Relaxed point defects in Sr3AlScN4 (Pnna)

Each is one defect in a periodic cell, named by the atoms that it adds and removes. Nearby atoms may have rearranged, and its site needn't be the most stable one. Unless it was free, the lattice is the bulk crystal's, which may come from another functional.

One N vacancy (Al8N31Sc8Sr24, net moment 1 μB), relaxed in r2SCAN+rVV10:
71
Lattice="-5.9792 0 -9.6562 0 0 19.3124 11.9585 10.4204 9.6562" pbc="T T T"
N -3.759 1.428 -6.121
Sr -4.512 0.007 -3.993
Sc -2.037 2.625 -2.445
N -2.947 0.926 -1.626
N -0.714 3.778 -1.291
Sr 1.491 5.238 -0.871
Sr -2.423 1.584 0.83
Sr 5.259 8.72 0.878
N 2.231 3.761 1.246
Al 1.533 5.234 2.256
Sc 0.914 2.651 2.42
N 2.979 6.135 3.185
N 0.242 4.369 3.367
N 6.661 8.987 3.48
N -3.756 1.442 3.611
Sr 3.637 3.657 3.946
Sr 5.319 6.757 3.956
Sr 2.3 6.779 5.663
Sr 0.687 3.659 5.752
N -0.741 1.447 6.08
N 3.095 4.347 6.374
N 5.907 6.124 6.409
Al -1.511 0.008 7.077
Sc -2.041 2.617 7.245
Sc 5.01 7.827 7.239
Al 4.491 5.228 7.394
N -2.915 0.9 8.083
N 5.88 9.537 8.067
N -0.722 3.772 8.405
N 3.715 6.656 8.408
Sr 0.649 1.566 8.774
Sr 1.501 5.231 8.78
Sr 8.281 8.892 8.756
Sr -2.318 1.549 10.53
Sr 4.503 5.145 10.526
Sr 5.332 8.831 10.517
N 2.224 3.741 10.885
N 6.701 6.646 10.92
N 0.092 0.876 11.234
N 8.889 9.554 11.235
Al 1.487 5.177 11.899
Sc 0.927 2.59 12.083
Sc 8.028 7.825 12.053
Al 7.467 10.418 12.254
N 0.054 4.309 12.89
N 2.888 6.045 12.921
N 6.727 8.962 13.252
Sr 3.719 3.6 13.592
Sr 5.299 6.762 13.61
Sr 10.416 10.407 13.634
Sr 0.689 3.654 15.337
Sr 2.324 6.744 15.369
Sr 7.457 10.417 15.367
N -0.713 1.444 15.744
N 9.673 8.989 15.737
N 3.084 4.332 16.074
N 5.896 6.126 16.091
Al -1.519 0.019 16.731
Sc 5.014 7.835 16.908
Al 4.489 5.224 17.084
N 5.84 9.556 17.786
N 3.72 6.67 18.087
Sr 0.685 1.605 18.393
Sr 8.278 8.881 18.484
Sr 4.496 5.17 20.203
N 6.719 6.631 20.555
N 9.004 9.444 20.959
Sc 8.039 7.769 21.735
Al 7.555 10.376 21.836
Sr 10.472 10.393 23.254
N 9.676 8.987 25.396
